Relaxed point defects in Ga3AlN4 (Pm)

Each is one defect in a periodic cell, named by the atoms that it adds and removes. Nearby atoms may have rearranged, and its site needn't be the most stable one. Unless it was free, the lattice is the bulk crystal's, which may come from another functional.

Tc in place of one Ga atom (Al8Ga23N32Tc), relaxed in HSE06:
64
Lattice="-5.1353 6.3268 -5.4771 -5.1353 -6.3268 -5.4771 -5.1427 6.3268 5.4768" pbc="T T T"
N -8.306 -1.591 -8.27
Tc -10.458 1.572 -8.257
N -8.35 1.571 -8.268
Ga -7.717 0.01 -7.325
Ga -7.718 3.133 -7.325
Ga -12.854 3.189 -7.292
N -10.915 3.227 -7.275
Ga -10.251 -0.025 -5.459
Ga -5.139 -0.007 -5.48
Ga -10.252 3.168 -5.46
Ga -5.14 3.151 -5.481
N -13.433 6.315 -5.459
N -8.318 6.309 -5.458
N -8.294 -0.013 -5.447
N -8.295 3.156 -5.447
N -5.839 -4.755 -4.702
Al -7.704 -1.598 -4.582
N -5.807 -1.599 -4.583
N -10.945 1.572 -4.592
Al -7.704 1.572 -4.581
N -5.812 1.572 -4.578
Al -12.844 4.736 -4.579
N -10.953 4.742 -4.578
Al -7.703 4.74 -4.583
N -5.806 4.742 -4.583
N -8.328 -1.584 -2.8
Ga -5.114 -1.57 -2.766
N -3.171 -1.592 -2.792
Ga -10.273 1.572 -2.767
N -8.322 1.572 -2.797
Ga -5.123 1.572 -2.766
N -3.173 1.572 -2.792
Ga -10.276 4.745 -2.768
N -8.327 4.728 -2.801
Ga -5.114 4.714 -2.766
Ga -10.245 7.898 -2.764
N -8.244 7.899 -2.792
N -10.893 3.163 -1.857
Ga -7.704 -0.006 -1.847
N -5.755 0.001 -1.845
Ga -2.563 -0.012 -1.839
N -5.755 3.144 -1.845
Ga -7.704 3.15 -1.847
Ga -2.563 3.156 -1.839
N -5.778 6.244 -1.797
N -10.885 6.329 -1.84
Ga -7.718 6.282 -1.815
N -10.886 9.468 -1.842
Ga -10.254 -0.022 -0.037
Ga -5.145 -0.009 -0.01
Ga -10.254 3.166 -0.037
N -8.298 3.155 0.018
Ga -5.146 3.153 -0.01
N -3.183 3.161 0.019
N -8.32 6.317 0.041
N -8.321 9.481 0.04
Al -7.727 1.572 0.913
N -5.811 1.572 0.906
Al -2.584 1.572 0.859
Al -7.71 4.734 0.898
N -5.818 4.728 0.899
Al -7.708 7.899 0.895
Ga -5.142 4.726 2.709
N -5.759 6.309 3.62

Tc in place of one Ga atom (Al8Ga23N32Tc, charge -1, atomic moments summing to 0.7 μB), loosely relaxed in HSE06:
64
Lattice="-5.1353 6.3268 -5.4771 -5.1353 -6.3268 -5.4771 -5.1427 6.3268 5.4768" pbc="T T T"
Tc -10.389 1.583 -8.537
N -8.302 -1.578 -8.261
N -8.268 1.583 -8.228
Ga -7.691 -3.154 -7.306
Ga -7.71 0.016 -7.301
Ga -7.71 3.15 -7.301
Ga -12.8 3.162 -7.295
N -10.876 3.191 -7.245
Ga -10.254 0.009 -5.46
Ga -10.255 3.158 -5.46
N -13.424 6.318 -5.455
N -8.335 6.305 -5.457
N -8.289 -0.001 -5.422
N -8.289 3.167 -5.422
N -5.934 -4.743 -4.882
Al -7.699 -1.584 -4.57
N -5.804 -1.57 -4.572
N -10.943 1.583 -4.552
Al -7.699 1.583 -4.566
N -5.804 1.583 -4.569
Al -12.836 4.743 -4.568
N -5.804 4.736 -4.572
N -10.947 4.753 -4.565
Al -7.699 4.75 -4.569
N -8.304 -1.59 -2.785
N -3.167 -1.583 -2.783
N -8.316 1.583 -2.78
Ga -5.12 1.583 -2.754
N -3.167 1.583 -2.776
Ga -10.255 4.77 -2.764
N -8.304 4.756 -2.784
Ga -10.263 7.91 -2.753
N -8.285 7.91 -2.8
Ga -5.117 -1.617 -2.742
Ga -10.269 1.583 -2.741
Ga -5.117 4.784 -2.742
N -10.882 3.195 -1.863
Ga -7.692 -0.002 -1.84
N -5.748 0.004 -1.844
Ga -2.556 -0.007 -1.829
Ga -7.691 3.169 -1.84
N -5.748 3.162 -1.844
N -10.877 6.334 -1.822
Ga -7.664 6.331 -1.818
N -5.74 6.303 -1.768
N -10.877 9.486 -1.822
Ga -5.158 -0.006 -0.008
Ga -10.249 3.209 -0.035
N -8.289 3.176 0.022
Ga -5.158 3.172 -0.008
N -3.2 3.187 0.02
Ga -10.266 6.336 0.01
N -8.306 6.333 0.047
Ga -10.267 9.485 0.01
N -8.306 9.487 0.047
Ga -10.249 12.611 -0.034
Al -2.644 1.583 0.846
Al -7.744 1.583 0.937
N -5.815 1.583 0.904
N -5.812 4.74 0.912
Al -7.7 4.75 0.91
Al -7.698 7.91 0.913
Ga -5.12 4.723 2.713
N -5.747 6.298 3.614

Tc in place of one Ga atom (Al8Ga23N32Tc, charge -2), loosely relaxed in HSE06:
64
Lattice="-5.1353 6.3268 -5.4771 -5.1353 -6.3268 -5.4771 -5.1427 6.3268 5.4768" pbc="T T T"
Tc -10.429 1.584 -8.843
N -8.287 -1.592 -8.257
N -8.273 1.583 -8.203
Ga -7.666 -3.158 -7.268
Ga -7.724 0.018 -7.301
Ga -12.782 3.133 -7.312
N -10.856 3.141 -7.278
Ga -7.725 3.148 -7.301
Ga -10.251 0.028 -5.484
Ga -10.251 3.138 -5.484
N -13.352 6.268 -5.49
Ga -10.334 6.311 -5.484
N -8.29 0.002 -5.417
N -8.291 3.163 -5.417
Ga -15.32 6.265 -5.416
N -8.377 6.295 -5.444
N -6.129 -4.743 -4.954
Al -7.701 -1.584 -4.57
N -5.811 -1.52 -4.574
Al -7.689 1.583 -4.567
N -5.792 1.583 -4.567
Al -12.811 4.719 -4.565
N -10.931 4.723 -4.554
N -5.811 4.686 -4.575
Al -7.701 4.75 -4.57
N -10.927 1.583 -4.524
Ga -5.107 -1.654 -2.759
N -8.295 -1.603 -2.785
N -3.152 -1.568 -2.78
N -8.294 1.583 -2.777
Ga -5.095 1.584 -2.753
N -3.137 1.583 -2.759
N -8.295 4.77 -2.785
Ga -5.107 4.821 -2.76
N -8.401 7.91 -2.758
Ga -10.252 1.583 -2.702
Ga -10.246 4.757 -2.745
Ga -10.346 7.91 -2.749
Ga -7.658 -0.018 -1.857
N -5.72 -0.007 -1.862
Ga -7.658 3.185 -1.857
N -5.72 3.174 -1.862
Ga -2.53 -0.002 -1.791
N -10.848 3.192 -1.799
N -10.896 6.317 -1.817
Ga -7.645 6.36 -1.836
N -5.717 6.355 -1.803
N -10.896 9.503 -1.817
N -8.216 3.224 -0.013
Ga -5.199 3.182 -0.007
N -3.241 3.198 0.032
Ga -10.257 6.346 0.002
N -8.292 6.347 0.044
Ga -10.257 9.474 0.001
N -8.292 9.472 0.044
Ga -10.185 3.228 0.06
Al -7.85 1.582 0.941
N -5.856 1.583 0.894
Al -2.779 1.583 0.902
Al -7.676 4.773 0.912
N -5.796 4.77 0.923
Al -7.68 7.91 0.924
Ga -5.111 4.737 2.732
N -5.712 6.302 3.678
